Relaxed structures: In0.375Ga0.625As0.0625Sb0.9375/In0.4375Al0.5625As0.6875Sb0.3125 on In0.125Al0.875Sb(001)

Each layer is strained to the substrate's lattice, and an alloy is one quasirandom cell.

Bulk In0.4375Al0.5625As0.6875Sb0.3125, strained in its (001) plane (9 Al, 11 As, 7 In and 5 Sb atoms), relaxed in r2SCAN+rVV10:
32
Lattice="8.7823 0 0 0 8.7823 0 0 0 11.5023" pbc="T T T"
Al 0.042 4.372 0.45
In 0.106 0.032 0.569
Al 4.358 4.246 0.568
Al 4.253 0.155 0.671
Sb 6.625 4.39 1.938
Sb 2.159 4.284 2.053
Sb 6.519 8.779 2.081
As 2.246 0.103 2.178
Al 2.092 2.135 3.606
In 6.708 2.243 3.688
In 6.579 6.529 3.74
In 2.207 6.618 3.655
As 0.138 2.283 5.12
Sb 4.288 2.278 5.105
As 0.021 6.5 5.208
As 4.374 6.493 5.229
Al 0.051 4.359 6.532
In 0.033 0.038 6.562
Al 4.352 4.451 6.626
In 4.364 8.729 6.655
As 6.605 4.285 7.829
As 2.179 4.393 7.934
As 6.618 0.105 8.026
As 2.163 0.003 8.131
Al 2.191 2.24 9.309
Al 6.581 2.229 9.308
Al 2.102 6.545 9.261
In 6.662 6.548 9.3
As 4.367 2.19 10.648
As 0.009 2.287 10.574
As 0.124 6.505 10.694
Sb 4.269 6.602 10.791

A superlattice of the two layers (13 Al, 17 As, 13 Ga, 22 In and 31 Sb atoms), relaxed in r2SCAN:
96
Lattice="8.7823 0 0 0 8.7823 0 0 0 36.0741" pbc="T T T"
In 0.003 4.423 0.811
Ga 4.403 4.481 0.835
In 4.439 8.704 0.889
In 8.745 8.737 0.863
Sb 2.307 4.461 2.371
Sb 6.485 4.426 2.471
Sb 2.2 8.728 2.49
Sb 6.586 8.755 2.651
In 2.24 2.239 4.008
Ga 6.538 2.249 4.014
Ga 6.482 6.539 4.128
In 2.319 6.554 4.186
Sb 8.695 2.312 5.536
Sb 8.688 6.486 5.597
Sb 4.479 2.198 5.657
As 4.509 6.577 5.678
In 8.763 0.022 7.132
Ga 8.757 4.384 7.142
Ga 4.436 4.481 7.064
Ga 4.446 8.685 7.067
Sb 2.219 4.406 8.564
Sb 6.577 4.402 8.617
Sb 2.323 8.769 8.665
Sb 6.485 8.775 8.72
Ga 2.248 2.234 10.121
Ga 6.545 2.233 10.128
Ga 2.231 6.551 10.137
Ga 6.56 6.554 10.137
Sb 8.769 2.205 11.572
Sb 8.768 6.577 11.563
Sb 4.412 2.309 11.666
Sb 4.412 6.484 11.663
In 4.421 0.007 13.226
Ga 4.442 4.396 13.263
In 8.705 4.41 13.305
In 8.706 8.764 13.271
Sb 2.303 4.412 14.752
Sb 2.195 8.77 14.843
Sb 6.443 4.413 14.998
Sb 6.532 8.766 15.036
In 2.222 2.228 16.439
Ga 6.515 2.193 16.489
In 2.336 6.564 16.497
Ga 6.421 6.6 16.58
Sb 8.712 6.522 17.926
Sb 8.69 2.266 17.977
Sb 4.44 2.168 18.119
As 4.43 6.633 18.126
Al 4.395 4.507 19.435
Al 8.754 4.422 19.482
Al 4.295 8.689 19.599
In 0.074 8.757 19.583
Sb 2.191 4.345 20.927
Sb 6.569 4.448 20.939
As 2.274 0.024 21.088
Sb 6.501 8.714 21.083
Al 2.134 2.13 22.435
In 6.652 2.235 22.592
In 2.198 6.599 22.625
In 6.583 6.524 22.778
As 0.147 2.287 23.938
Sb 4.259 2.279 24.02
As 0.036 6.497 24.177
As 4.355 6.49 24.195
In 0.043 0.074 25.446
Al 0.059 4.329 25.413
Al 4.343 4.439 25.544
In 4.352 8.741 25.572
As 6.613 4.267 26.701
As 2.168 4.374 26.816
As 6.625 0.109 26.905
As 2.152 0.008 27.026
Al 2.093 6.534 28.117
Al 2.184 2.241 28.177
Al 6.588 2.23 28.175
In 6.672 6.537 28.161
As 0.013 2.289 29.426
As 4.362 2.201 29.477
As 0.13 6.499 29.555
Sb 4.264 6.586 29.629
Al 0.057 4.363 30.798
In 0.123 0.038 30.905
Al 4.344 4.232 30.916
Al 4.244 0.166 30.959
Sb 6.629 4.368 32.246
Sb 6.502 0.012 32.338
Sb 2.157 4.263 32.42
As 2.275 0.124 32.486
In 2.238 6.644 33.939
Al 2.11 2.106 33.976
In 6.724 2.216 33.98
In 6.557 6.549 33.964
As 0.118 2.16 35.45
Sb 4.342 2.277 35.447
As 8.78 6.606 35.382
As 4.406 6.507 35.492
